Relaxed structures from a DFT study of Ti substituting for Cu at the Σ5 (310)[001] symmetric tilt grain boundary in θ-CuAl2

They can include metastable forms and reference structures, such as a clean host or a free molecule. Learned potentials proposed many of the starting structures, and made any amorphous part.

A periodic cell (112 Al, 55 Cu and 1 Ti atoms), relaxed in r2SCAN with the first 28 atoms held:
168
Lattice="9.5995 0 0 -2.3999 9.4891 0 0 0 26.7024" pbc="T T T"
Cu 1.197 1.057 0
Cu 3.603 1.057 0
Cu 5.996 1.057 0
Cu 8.403 1.057 0
Al 0 3.394 0
Al 4.8 3.394 0
Al 2.4 5.23 0
Al 7.2 5.23 0
Al 0 6.384 0
Al 4.8 6.384 0
Al 2.4 8.301 0
Al 7.2 8.301 0
Al 0 8.804 1.514
Al 4.8 8.804 1.514
Al 2.4 2.554 1.641
Al 7.2 2.554 1.641
Cu -1.173 4.744 1.987
Cu 1.174 4.744 1.987
Cu 3.627 4.744 1.987
Cu 5.973 4.744 1.987
Cu -1.173 4.744 24.716
Cu 1.174 4.744 24.716
Cu 3.627 4.744 24.716
Cu 5.973 4.744 24.716
Al 2.4 2.554 25.062
Al 7.2 2.554 25.062
Al 0 8.804 25.188
Al 4.8 8.804 25.188
Al 0.001 0.727 2.241
Al 4.8 0.73 2.241
Al 2.394 6.947 2.269
Al 7.197 6.945 2.272
Al -0.005 3.114 3.506
Al 4.797 3.117 3.513
Al -0.003 6.303 3.613
Al 4.794 6.306 3.604
Cu -1.202 8.559 3.779
Cu 1.188 8.564 3.784
Cu 3.597 8.562 3.777
Cu 5.99 8.564 3.787
Al 2.395 1.304 4.069
Al 7.187 1.307 4.071
Al 2.393 4.497 4.208
Al 7.195 4.498 4.209
Al -0.006 0.597 5.449
Al 4.787 0.6 5.442
Al 2.375 6.936 5.363
Al 7.193 6.936 5.365
Cu 1.19 2.828 5.718
Cu 3.585 2.832 5.723
Cu 5.986 2.836 5.734
Cu 8.386 2.832 5.714
Al -0.015 5.074 5.989
Al 4.777 5.072 5.981
Al -0.017 8.284 6.041
Al 4.779 8.28 6.03
Al 2.386 1.197 7.281
Al 7.169 1.21 7.267
Al 2.372 4.397 7.336
Al 7.182 4.407 7.338
Cu -1.214 6.646 7.607
Cu 3.564 6.63 7.573
Cu 5.984 6.64 7.587
Cu 1.173 6.65 7.619
Al 2.336 8.902 7.841
Al -0.005 2.546 7.936
Al 7.215 8.889 7.855
Al 4.774 2.55 7.972
Al 4.759 8.303 8.992
Al -0.014 4.953 9.129
Al 4.778 4.989 9.131
Al -0.034 8.175 9.273
Cu 1.189 0.925 9.544
Cu 3.571 0.923 9.543
Cu 8.373 0.944 9.494
Cu 5.969 0.929 9.558
Al 2.392 3.178 9.732
Al 7.171 3.168 9.723
Al 2.353 6.316 9.82
Al 7.206 6.333 9.821
Al -0.018 2.482 11.028
Al 7.179 8.796 11.045
Al 4.78 2.513 11.131
Al 2.317 8.746 11.074
Cu 8.383 4.671 11.344
Al 4.613 7.032 11.277
Cu 1.2 4.67 11.403
Cu 3.561 4.701 11.385
Cu 6.005 4.726 11.363
Al -0.023 6.906 11.643
Al 7.182 0.597 11.812
Al 2.379 0.697 11.846
Al 6.796 3.117 13.35
Ti 5.969 8.087 13.349
Al -0.125 1.088 13.355
Al 4.773 1.078 13.355
Al 2.697 3.21 13.357
Al -0.047 3.842 13.355
Al 4.823 5.405 13.353
Al 7.501 5.841 13.358
Al 2.168 6.034 13.351
Cu 3.532 8.296 13.351
Cu -1.208 8.375 13.357
Cu 1.157 8.379 13.353
Al 7.181 0.59 14.894
Al 2.379 0.693 14.864
Al -0.023 6.904 15.066
Cu 1.2 4.67 15.305
Cu 3.561 4.702 15.321
Cu 6.007 4.717 15.341
Cu 8.385 4.672 15.368
Al 4.618 7.031 15.425
Al 4.78 2.512 15.577
Al 2.318 8.743 15.633
Al -0.017 2.482 15.682
Al 7.178 8.786 15.666
Al 2.356 6.313 16.888
Al 7.202 6.326 16.889
Al 2.394 3.174 16.974
Al 7.168 3.164 16.986
Cu 5.97 0.924 17.145
Cu 1.189 0.92 17.16
Cu 3.572 0.921 17.164
Cu 8.373 0.94 17.211
Al -0.031 8.174 17.437
Al -0.012 4.952 17.581
Al 4.778 4.986 17.576
Al 4.761 8.298 17.711
Al 4.778 2.549 18.733
Al -0.005 2.542 18.769
Al 2.335 8.899 18.865
Al 7.213 8.884 18.852
Cu -1.214 6.644 19.102
Cu 1.174 6.647 19.085
Cu 3.565 6.628 19.135
Cu 5.984 6.636 19.121
Al 2.387 1.194 19.424
Al 7.168 1.206 19.439
Al 2.375 4.395 19.364
Al 7.184 4.404 19.367
Al -0.015 5.07 20.714
Al 4.778 5.068 20.725
Al -0.014 8.28 20.663
Al 4.781 8.277 20.676
Cu 1.191 2.825 20.985
Cu 3.586 2.83 20.981
Cu 5.986 2.834 20.971
Cu 8.387 2.829 20.989
Al -0.003 0.596 21.255
Al 4.788 0.598 21.261
Al 2.373 6.933 21.344
Al 7.194 6.932 21.341
Al 2.392 4.495 22.493
Al 7.198 4.495 22.494
Al 2.39 1.302 22.634
Al 7.187 1.304 22.633
Cu -1.2 8.558 22.924
Cu 1.19 8.565 22.921
Cu 3.599 8.56 22.925
Cu 5.991 8.562 22.918
Al 0.001 6.302 23.087
Al 4.8 6.306 23.098
Al -0.006 3.115 23.197
Al 4.798 3.118 23.189
Al 2.392 6.945 24.435
Al 7.197 6.944 24.433
Al 0.002 0.724 24.461
Al 4.802 0.728 24.461

A periodic cell (112 Al, 55 Cu and 1 Ti atoms), relaxed in r2SCAN with the first 28 atoms held:
168
Lattice="9.5995 0 0 -2.3999 9.4891 0 0 0 26.7024" pbc="T T T"
Cu 1.197 1.057 0
Cu 3.603 1.057 0
Cu 5.996 1.057 0
Cu 8.403 1.057 0
Al 0 3.394 0
Al 4.8 3.394 0
Al 2.4 5.23 0
Al 7.2 5.23 0
Al 0 6.384 0
Al 4.8 6.384 0
Al 2.4 8.301 0
Al 7.2 8.301 0
Al 0 8.804 1.514
Al 4.8 8.804 1.514
Al 2.4 2.554 1.641
Al 7.2 2.554 1.641
Cu -1.173 4.744 1.987
Cu 1.174 4.744 1.987
Cu 3.627 4.744 1.987
Cu 5.973 4.744 1.987
Cu -1.173 4.744 24.716
Cu 1.174 4.744 24.716
Cu 3.627 4.744 24.716
Cu 5.973 4.744 24.716
Al 2.4 2.554 25.062
Al 7.2 2.554 25.062
Al 0 8.804 25.188
Al 4.8 8.804 25.188
Al -0.002 0.718 2.239
Al 4.794 0.722 2.243
Al 2.392 6.941 2.267
Al 7.194 6.941 2.267
Al -0.018 3.098 3.507
Al 4.787 3.104 3.517
Al -0.01 6.29 3.61
Al 4.796 6.291 3.615
Cu -1.208 8.543 3.787
Cu 1.183 8.55 3.779
Cu 3.592 8.543 3.781
Cu 5.984 8.548 3.779
Al 2.386 1.288 4.06
Al 7.185 1.283 4.072
Al 2.385 4.463 4.207
Al 7.188 4.474 4.211
Al 2.375 6.906 5.354
Al 7.161 6.904 5.362
Al -0.021 0.568 5.451
Al 4.782 0.566 5.454
Cu 1.174 2.791 5.714
Cu 3.574 2.79 5.734
Cu 5.975 2.805 5.731
Cu 8.37 2.799 5.73
Al -0.042 5.026 5.976
Al 4.764 5.035 5.994
Al -0.028 8.235 6.029
Al 4.773 8.241 6.037
Al 2.364 1.152 7.282
Al 7.162 1.155 7.26
Al 2.364 4.371 7.314
Al 7.15 4.341 7.374
Cu -1.271 6.561 7.593
Cu 1.169 6.57 7.561
Cu 3.567 6.599 7.601
Cu 5.947 6.599 7.609
Al 2.393 8.837 7.843
Al -0.031 2.513 7.948
Al 7.122 8.845 7.851
Al 4.763 2.511 7.97
Al -0.045 8.122 8.951
Al -0.067 4.962 9.146
Al 4.75 4.948 9.188
Al 4.753 8.107 9.266
Cu 5.968 0.866 9.506
Cu 8.328 0.896 9.495
Cu 1.145 0.859 9.558
Cu 3.56 0.854 9.561
Al 2.38 3.146 9.66
Al 7.119 3.186 9.756
Al 2.379 6.273 9.802
Al 7.119 6.288 9.863
Al 4.839 2.435 11.049
Al -0.129 2.517 10.962
Al 2.578 8.67 11.094
Al 6.935 8.731 11.078
Cu 1.219 4.671 11.281
Al -0.036 9.041 11.282
Cu 5.895 4.714 11.461
Cu 8.3 4.678 11.453
Al 4.749 6.93 11.794
Al 7.114 0.785 11.851
Al 3.525 4.504 11.927
Al 0.012 6.624 12.049
Ti 2.271 1.956 12.15
Al 6.984 3.272 13.34
Al 0.194 3.917 13.335
Al 7.101 6.148 13.332
Cu -1.272 8.513 13.333
Al -0.163 1.219 13.372
Al 4.735 1.273 13.41
Cu 1.155 8.515 13.36
Cu 3.552 8.52 13.398
Cu 5.941 8.492 13.364
Al 2.379 6.275 13.626
Al 2.692 3.297 14.221
Al 2.331 0.68 14.872
Al 7.14 0.727 14.914
Al -0.092 7.027 15.044
Al 4.845 7.065 15.051
Cu 6.022 4.825 15.248
Cu 8.376 4.777 15.235
Cu 1.195 4.876 15.423
Cu 3.643 4.985 15.482
Al 7.153 8.814 15.628
Al 2.347 8.851 15.627
Al -0.015 2.627 15.725
Al 4.888 2.682 15.703
Al 7.216 6.41 16.868
Al 2.372 6.505 16.937
Al 2.404 3.282 17.042
Al 7.212 3.293 16.97
Cu 1.193 0.984 17.141
Cu 3.585 1.018 17.135
Cu 5.996 1.008 17.182
Cu 8.375 1.002 17.178
Al -0.004 8.256 17.458
Al 4.792 8.271 17.48
Al -0.017 5.066 17.59
Al 4.838 5.087 17.608
Al -0.001 2.614 18.743
Al 4.798 2.623 18.741
Al 2.382 8.964 18.823
Al 7.197 8.952 18.824
Cu -1.2 6.713 19.099
Cu 1.193 6.721 19.131
Cu 3.597 6.737 19.131
Cu 6 6.729 19.1
Al 2.399 1.249 19.407
Al 7.19 1.25 19.427
Al 2.4 4.492 19.406
Al 7.197 4.47 19.355
Al -0.008 5.124 20.717
Al 4.804 5.125 20.702
Al -0.001 8.345 20.663
Al 4.804 8.348 20.672
Cu 1.201 2.87 20.974
Cu 3.6 2.873 20.968
Cu 6.005 2.882 20.977
Cu 8.398 2.876 20.968
Al 0.004 0.632 21.248
Al 4.804 0.642 21.255
Al 2.395 6.978 21.349
Al 7.199 6.97 21.332
Al 2.402 4.525 22.492
Al 7.205 4.533 22.494
Al 2.401 1.336 22.624
Al 7.205 1.333 22.62
Cu -1.192 8.588 22.918
Cu 1.199 8.591 22.922
Cu 3.608 8.59 22.922
Cu 5.999 8.587 22.924
Al 0.002 6.325 23.104
Al 4.805 6.325 23.097
Al -0.003 3.133 23.182
Al 4.803 3.131 23.182
Al 2.401 6.957 24.43
Al 7.204 6.955 24.43
Al 0.002 0.748 24.461
Al 4.803 0.747 24.463

A periodic cell (112 Al and 56 Cu atoms), relaxed in r2SCAN with the first 28 atoms held:
168
Lattice="9.5995 0 0 -2.3999 9.4891 0 0 0 26.7024" pbc="T T T"
Cu 1.197 1.057 0
Cu 3.603 1.057 0
Cu 5.996 1.057 0
Cu 8.403 1.057 0
Al 0 3.394 0
Al 4.8 3.394 0
Al 2.4 5.23 0
Al 7.2 5.23 0
Al 0 6.384 0
Al 4.8 6.384 0
Al 2.4 8.301 0
Al 7.2 8.301 0
Al 0 8.804 1.514
Al 4.8 8.804 1.514
Al 2.4 2.554 1.641
Al 7.2 2.554 1.641
Cu -1.173 4.744 1.987
Cu 1.174 4.744 1.987
Cu 3.627 4.744 1.987
Cu 5.973 4.744 1.987
Cu -1.173 4.744 24.716
Cu 1.174 4.744 24.716
Cu 3.627 4.744 24.716
Cu 5.973 4.744 24.716
Al 2.4 2.554 25.062
Al 7.2 2.554 25.062
Al 0 8.804 25.188
Al 4.8 8.804 25.188
Al -0.001 0.731 2.243
Al 4.799 0.734 2.242
Al 2.398 6.954 2.273
Al 7.197 6.952 2.275
Al -0.013 3.117 3.515
Al 4.798 3.121 3.522
Al -0.007 6.312 3.611
Al 4.798 6.313 3.611
Cu -1.202 8.569 3.793
Cu 1.189 8.576 3.789
Cu 3.599 8.572 3.789
Cu 5.99 8.571 3.79
Al 2.396 1.314 4.078
Al 7.197 1.314 4.081
Al 2.396 4.506 4.205
Al 7.196 4.504 4.216
Al 7.185 6.945 5.383
Al 2.377 6.954 5.369
Al -0.007 0.6 5.473
Al 4.79 0.599 5.473
Cu 1.186 2.839 5.717
Cu 3.593 2.837 5.734
Cu 5.992 2.838 5.739
Cu 8.386 2.84 5.742
Al -0.046 5.1 5.994
Al 4.803 5.091 5.992
Al 4.79 8.302 6.048
Al -0.022 8.31 6.054
Al 2.373 4.514 7.186
Al 2.385 1.211 7.306
Al 7.181 1.199 7.302
Al 7.178 4.412 7.362
Cu -1.231 6.67 7.639
Cu 1.164 6.696 7.609
Cu 3.583 6.68 7.599
Cu 5.974 6.658 7.614
Al 2.375 8.907 7.903
Al 7.177 8.9 7.905
Al -0.025 2.555 7.96
Al 4.79 2.554 7.981
Al -0.044 5.008 9.141
Al 4.767 5.009 9.161
Al -0.028 8.16 9.288
Al 4.774 8.179 9.256
Al 2.373 3.317 9.474
Cu 1.185 0.938 9.593
Cu 5.983 0.91 9.568
Cu 8.362 0.928 9.561
Cu 3.573 0.952 9.607
Al 7.135 3.218 9.728
Al 2.389 6.337 9.802
Al 7.138 6.321 9.858
Al -0.11 2.583 10.972
Al 4.896 2.459 11.145
Al 2.501 8.677 11.109
Al 7.076 8.704 11.082
Cu 1.216 4.761 11.341
Cu 5.922 4.721 11.442
Cu 8.315 4.72 11.41
Al 2.4 0.091 11.703
Cu 2.319 2.456 11.686
Al -0.032 6.835 11.745
Al 4.852 6.987 11.734
Al 3.57 4.62 11.824
Al 7.183 0.766 11.908
Al 0.227 1.153 13.277
Al -0.015 3.946 13.328
Al 4.638 1.078 13.375
Al 6.772 3.205 13.352
Al 7.132 6.053 13.36
Cu -1.255 8.303 13.404
Cu 1.188 8.312 13.424
Cu 3.589 8.421 13.381
Cu 5.98 8.492 13.375
Al 2.304 6.126 13.563
Al 2.51 2.963 14.038
Al 7.174 0.751 14.838
Al 2.38 0.42 15.008
Al 4.803 6.909 14.984
Al -0.08 6.854 15.064
Cu 3.576 4.749 15.308
Cu 5.97 4.72 15.257
Cu 8.326 4.659 15.294
Cu 1.165 4.687 15.358
Al -0.001 2.458 15.63
Al 4.798 2.535 15.592
Al 2.431 8.712 15.646
Al 7.118 8.731 15.63
Al 2.366 6.323 16.876
Al 7.167 6.313 16.851
Al 2.386 3.154 16.99
Al 7.164 3.184 16.959
Cu 5.981 0.924 17.136
Cu 8.366 0.917 17.141
Cu 1.181 0.882 17.195
Cu 3.588 0.901 17.188
Al 4.776 8.167 17.431
Al 4.776 4.977 17.531
Al -0.01 8.152 17.456
Al -0.04 4.96 17.567
Al -0.014 2.527 18.744
Al 4.794 2.55 18.729
Al 2.389 8.869 18.831
Al 7.165 8.861 18.827
Cu -1.223 6.631 19.085
Cu 1.179 6.628 19.099
Cu 3.582 6.635 19.084
Cu 5.977 6.628 19.076
Al 2.393 1.172 19.434
Al 7.18 1.184 19.407
Al 2.384 4.397 19.362
Al 7.187 4.389 19.353
Al 4.79 8.272 20.645
Al -0.019 5.062 20.71
Al 4.787 5.065 20.695
Al -0.008 8.26 20.659
Cu 1.195 2.819 20.977
Cu 3.594 2.821 20.967
Cu 5.995 2.822 20.971
Cu 8.393 2.815 20.971
Al -0.001 0.58 21.237
Al 4.798 0.583 21.239
Al 2.391 6.926 21.326
Al 7.184 6.923 21.322
Al 2.4 4.488 22.488
Al 7.2 4.488 22.487
Al 2.398 1.296 22.626
Al 7.197 1.297 22.626
Cu -1.197 8.553 22.916
Cu 1.196 8.557 22.921
Cu 3.604 8.555 22.912
Cu 5.995 8.554 22.913
Al 0.001 6.299 23.086
Al 4.802 6.295 23.079
Al -0.003 3.113 23.188
Al 4.797 3.115 23.185
Al 2.401 6.944 24.431
Al 7.199 6.945 24.432
Al 0 0.723 24.457
Al 4.803 0.724 24.458

A periodic cell (112 Al, 55 Cu and 1 Ti atoms), relaxed in r2SCAN with the first 28 atoms held:
168
Lattice="9.5995 0 0 -2.3999 9.4891 0 0 0 26.7024" pbc="T T T"
Cu 1.197 1.057 0
Cu 3.603 1.057 0
Cu 5.996 1.057 0
Cu 8.403 1.057 0
Al 0 3.394 0
Al 4.8 3.394 0
Al 2.4 5.23 0
Al 7.2 5.23 0
Al 0 6.384 0
Al 4.8 6.384 0
Al 2.4 8.301 0
Al 7.2 8.301 0
Al 0 8.804 1.514
Al 4.8 8.804 1.514
Al 2.4 2.554 1.641
Al 7.2 2.554 1.641
Cu -1.173 4.744 1.987
Cu 1.174 4.744 1.987
Cu 3.627 4.744 1.987
Cu 5.973 4.744 1.987
Cu -1.173 4.744 24.716
Cu 1.174 4.744 24.716
Cu 3.627 4.744 24.716
Cu 5.973 4.744 24.716
Al 2.4 2.554 25.062
Al 7.2 2.554 25.062
Al 0 8.804 25.188
Al 4.8 8.804 25.188
Al 0.012 0.73 2.241
Al 4.81 0.739 2.242
Al 7.219 6.949 2.271
Al 2.417 6.95 2.271
Al 0.021 3.115 3.515
Al 4.836 3.12 3.524
Al 0.009 6.308 3.61
Al 4.819 6.311 3.605
Cu -1.165 8.573 3.788
Cu 1.227 8.567 3.79
Cu 3.637 8.58 3.783
Cu 6.029 8.561 3.782
Al 2.453 1.313 4.071
Al 7.254 1.314 4.082
Al 2.433 4.492 4.2
Al 7.234 4.493 4.216
Al 2.463 6.945 5.344
Al 7.264 6.942 5.377
Al 0.043 0.597 5.46
Al 4.848 0.595 5.472
Cu 1.259 2.824 5.712
Cu 3.668 2.829 5.732
Cu 8.461 2.837 5.75
Cu 6.065 2.827 5.754
Al 0.044 5.085 5.986
Al 4.908 5.087 5.972
Al 0.059 8.307 6.044
Al 4.878 8.303 6.039
Al 2.468 4.499 7.176
Al 2.491 1.224 7.318
Al 7.298 1.192 7.312
Al 7.279 4.414 7.366
Cu -1.097 6.643 7.624
Cu 1.282 6.7 7.565
Cu 3.714 6.667 7.554
Cu 6.1 6.662 7.61
Al 2.492 8.896 7.909
Al 7.274 8.88 7.882
Al 0.094 2.58 7.978
Al 4.899 2.567 7.991
Al 0.215 5.021 9.232
Al 4.903 5.029 9.192
Al 4.889 8.123 9.327
Al 0.074 8.168 9.269
Cu 1.272 0.882 9.513
Cu 6.101 0.88 9.542
Al 2.505 3.309 9.503
Cu 8.483 0.942 9.601
Cu 3.675 0.964 9.626
Al 7.398 3.229 9.725
Al 2.531 6.337 9.679
Al 7.305 6.334 9.829
Al 5.101 2.624 10.944
Al 0.232 2.559 11.076
Al 2.403 8.637 11.091
Al 7.068 8.681 11.107
Cu -1.064 4.75 11.351
Cu 6.101 4.786 11.415
Al 2.275 0.207 11.725
Cu 2.877 2.507 11.728
Ti 1.803 4.819 11.738
Al 4.452 6.748 11.739
Al -0.04 6.903 11.788
Al 7.109 0.731 11.87
Al 4.336 4.324 13.068
Al 4.511 1.2 13.24
Cu 5.826 8.398 13.326
Al -0.135 1.116 13.363
Al 6.827 3.14 13.393
Al -0.195 3.99 13.378
Al 7.075 6.079 13.36
Cu -1.381 8.356 13.397
Cu 3.465 8.528 13.371
Cu 1.055 8.42 13.452
Al 2.302 6.365 13.852
Al 2.18 2.942 14.002
Al 7.047 0.719 14.871
Al 2.237 0.499 15.006
Al -0.249 6.917 15.091
Al 4.719 6.963 15.051
Cu 5.83 4.713 15.215
Cu 8.19 4.694 15.328
Cu 1.041 4.749 15.352
Cu 3.453 4.731 15.383
Al 4.66 2.503 15.562
Al 7.018 8.737 15.639
Al 2.3 8.771 15.628
Al -0.139 2.506 15.7
Al 7.059 6.322 16.872
Al 2.284 6.372 16.88
Al 2.272 3.151 16.985
Al 7.021 3.192 16.953
Cu 5.879 0.931 17.15
Cu 1.074 0.897 17.213
Cu 3.482 0.915 17.194
Cu 8.26 0.923 17.169
Al -0.113 8.175 17.484
Al 4.679 8.18 17.455
Al -0.155 4.98 17.58
Al 4.689 4.982 17.563
Al -0.096 2.546 18.75
Al 4.71 2.552 18.744
Al 2.295 8.88 18.837
Al 7.084 8.866 18.838
Cu -1.301 6.64 19.111
Cu 1.101 6.627 19.092
Cu 3.501 6.649 19.1
Cu 5.899 6.639 19.086
Al 2.309 1.176 19.443
Al 7.097 1.193 19.424
Al 2.323 4.4 19.36
Al 7.112 4.395 19.354
Al -0.082 5.068 20.713
Al 4.723 5.068 20.701
Al -0.067 8.262 20.666
Al 4.733 8.279 20.655
Cu 1.139 2.835 20.975
Cu 3.535 2.82 20.977
Cu 5.939 2.835 20.977
Cu 8.336 2.817 20.977
Al -0.041 0.588 21.246
Al 4.754 0.592 21.244
Al 2.334 6.927 21.333
Al 7.128 6.925 21.333
Al 2.367 4.492 22.492
Al 7.169 4.491 22.493
Al 2.353 1.301 22.63
Al 7.149 1.302 22.63
Cu -1.227 8.554 22.922
Cu 1.166 8.564 22.919
Cu 3.573 8.553 22.918
Cu 5.965 8.565 22.916
Al -0.015 6.303 23.09
Al 4.787 6.3 23.084
Al -0.03 3.115 23.19
Al 4.769 3.113 23.19
Al 2.383 6.946 24.432
Al 7.18 6.945 24.432
Al -0.006 0.728 24.46
Al 4.793 0.725 24.461

A periodic cell (112 Al and 56 Cu atoms), relaxed in r2SCAN with the first 28 atoms held:
168
Lattice="9.5995 0 0 -2.3999 9.4891 0 0 0 26.7024" pbc="T T T"
Cu 1.197 1.057 0
Cu 3.603 1.057 0
Cu 5.996 1.057 0
Cu 8.403 1.057 0
Al 0 3.394 0
Al 4.8 3.394 0
Al 2.4 5.23 0
Al 7.2 5.23 0
Al 0 6.384 0
Al 4.8 6.384 0
Al 2.4 8.301 0
Al 7.2 8.301 0
Al 0 8.804 1.514
Al 4.8 8.804 1.514
Al 2.4 2.554 1.641
Al 7.2 2.554 1.641
Cu -1.173 4.744 1.987
Cu 1.174 4.744 1.987
Cu 3.627 4.744 1.987
Cu 5.973 4.744 1.987
Cu -1.173 4.744 24.716
Cu 1.174 4.744 24.716
Cu 3.627 4.744 24.716
Cu 5.973 4.744 24.716
Al 2.4 2.554 25.062
Al 7.2 2.554 25.062
Al 0 8.804 25.188
Al 4.8 8.804 25.188
Al 0.004 0.735 2.244
Al 4.805 0.736 2.244
Al 2.408 6.955 2.274
Al 7.209 6.951 2.275
Al 0.007 3.119 3.519
Al 4.817 3.123 3.525
Al 0.004 6.313 3.61
Al 4.807 6.312 3.613
Cu -1.182 8.573 3.789
Cu 1.208 8.575 3.795
Cu 3.617 8.576 3.79
Cu 6.009 8.568 3.789
Al 2.425 1.319 4.079
Al 7.225 1.317 4.082
Al 2.412 4.508 4.208
Al 7.214 4.505 4.218
Al 7.218 6.95 5.382
Al 2.412 6.954 5.372
Al 0.019 0.607 5.462
Al 4.819 0.604 5.476
Cu 1.222 2.84 5.72
Cu 3.63 2.846 5.738
Cu 6.031 2.837 5.744
Cu 8.423 2.846 5.75
Al 0.002 5.102 5.995
Al 4.843 5.095 5.998
Al 4.828 8.306 6.048
Al 0.016 8.319 6.058
Al 2.413 4.505 7.211
Al 2.433 1.231 7.311
Al 7.236 1.204 7.311
Al 7.224 4.421 7.367
Cu -1.174 6.673 7.623
Cu 1.218 6.704 7.614
Cu 3.633 6.683 7.599
Cu 6.026 6.664 7.615
Al 2.422 8.911 7.914
Al 7.21 8.897 7.887
Al 0.04 2.578 7.977
Al 4.84 2.566 7.98
Al 0.05 5.022 9.17
Al 4.835 5.04 9.179
Al 0.018 8.167 9.297
Al 4.819 8.166 9.286
Cu 1.213 0.906 9.542
Al 2.436 3.333 9.531
Cu 6.026 0.907 9.567
Cu 8.412 0.944 9.583
Cu 3.601 0.98 9.622
Al 7.281 3.218 9.726
Al 2.45 6.322 9.814
Al 7.23 6.353 9.844
Al 4.949 2.643 10.948
Al 0.079 2.553 11.05
Al 2.421 8.69 11.091
Al 7.044 8.707 11.099
Cu 1.386 4.748 11.394
Cu 8.397 4.72 11.387
Cu 6.008 4.783 11.392
Al 2.297 0.222 11.731
Al 0.028 6.846 11.722
Al 4.668 6.858 11.742
Cu 2.667 2.606 11.799
Al 7.116 0.76 11.888
Al 4.311 4.327 13.023
Al 4.502 1.196 13.254
Al 6.941 3.19 13.316
Al 0.007 4.056 13.33
Al 7.117 6.084 13.327
Cu 5.893 8.441 13.348
Al -0.004 1.143 13.354
Al 2.261 6.122 13.438
Cu -1.319 8.33 13.372
Cu 1.127 8.358 13.404
Cu 3.508 8.464 13.354
Al 2.294 2.878 14.156
Al 7.105 0.727 14.834
Al 2.306 0.379 15.013
Al -0.13 6.879 15.039
Al 4.725 6.925 14.978
Cu 5.896 4.699 15.178
Cu 3.496 4.749 15.321
Cu 8.258 4.678 15.271
Cu 1.104 4.732 15.386
Al 4.731 2.498 15.566
Al 2.368 8.73 15.613
Al 7.05 8.712 15.625
Al -0.095 2.501 15.672
Al 7.109 6.3 16.837
Al 7.083 3.187 16.934
Al 2.321 6.35 16.881
Al 2.33 3.16 17.02
Cu 5.93 0.917 17.123
Cu 1.123 0.88 17.193
Cu 3.532 0.899 17.186
Cu 8.313 0.909 17.152
Al 4.727 8.161 17.434
Al 4.726 4.972 17.517
Al -0.06 8.149 17.453
Al -0.1 4.961 17.571
Al -0.058 2.526 18.746
Al 4.751 2.547 18.724
Al 2.342 8.865 18.825
Al 7.119 8.854 18.829
Cu -1.265 6.629 19.078
Cu 1.136 6.627 19.102
Cu 3.541 6.633 19.086
Cu 5.935 6.618 19.064
Al 7.151 4.381 19.337
Al 2.35 1.171 19.433
Al 7.136 1.179 19.405
Al 2.352 4.403 19.376
Al 4.762 8.266 20.64
Al -0.06 5.059 20.706
Al 4.758 5.064 20.697
Al -0.04 8.259 20.658
Cu 1.166 2.82 20.976
Cu 3.567 2.816 20.967
Cu 5.966 2.822 20.965
Cu 8.362 2.81 20.97
Al -0.021 0.578 21.237
Al 4.777 0.582 21.238
Al 2.362 6.922 21.327
Al 7.156 6.919 21.317
Al 2.385 4.484 22.49
Al 7.185 4.485 22.487
Al 2.375 1.295 22.625
Al 7.175 1.297 22.627
Cu -1.211 8.549 22.913
Cu 1.182 8.558 22.921
Cu 3.59 8.552 22.909
Cu 5.979 8.555 22.911
Al -0.007 6.297 23.084
Al 4.794 6.294 23.079
Al -0.017 3.113 23.187
Al 4.783 3.114 23.184
Al 2.393 6.944 24.43
Al 7.189 6.945 24.43
Al -0.003 0.721 24.456
Al 4.799 0.724 24.457
